Relaxed crystal structures

MnFeS2 (I-42d), relaxed in r2SCAN:
{"group": "I-42d", "cell": {"a": 5.368, "c": 11.133}, "sites": [["Mn", "4a", 0, 0, 0], ["Fe", "4b", 0, 0, 0.5], ["S", "8d", 0.2607, 0.25, 0.125]]}

LiFeS2 (P3m1), relaxed in r2SCAN:
{"group": "P3m1", "cell": {"a": 3.809, "c": 6.33}, "sites": [["S", "1a", 0, 0, 0], ["Fe", "1b", "1/3", "2/3", 0.1282], ["S", "1b", "1/3", "2/3", 0.4664], ["Li", "1a", 0, 0, 0.6008]]}

MnFeS2 (P-4m2), relaxed in r2SCAN:
{"group": "P-4m2", "cell": {"a": 3.898, "c": 5.294}, "sites": [["Mn", "1a", 0, 0, 0], ["Fe", "1c", 0.5, 0.5, 0.5], ["S", "2g", 0, 0.5, 0.261]]}

MnFeS2 (Pmc21), relaxed in r2SCAN:
{"group": "Pmc2_1", "cell": {"a": 3.899, "b": 6.55, "c": 6.326}, "sites": [["Mn", "2a", 0, 0.3353, 0], ["Fe", "2b", 0.5, 0.8398, -0.0077], ["S", "2a", 0, 0.3199, 0.3779], ["S", "2b", 0.5, 0.8302, 0.3614]]}

LiVS2 (P-3m1), relaxed in r2SCAN:
{"group": "P-3m1", "cell": {"a": 3.454, "c": 6.106}, "sites": [["V", "1a", 0, 0, 0], ["Li", "1b", 0, 0, 0.5], ["S", "2d", "1/3", "2/3", 0.2306]]}

MnFeS2 (P-42c), relaxed in r2SCAN:
{"group": "P-42c", "cell": {"a": 5.365, "c": 11.157}, "sites": [["Mn", "2e", 0, 0, 0], ["Fe", "2f", 0.5, 0.5, 0], ["Mn", "2b", 0.5, 0, 0.25], ["Fe", "2d", 0, 0.5, 0.25], ["S", "8n", 0.2495, 0.2605, 0.1251]]}
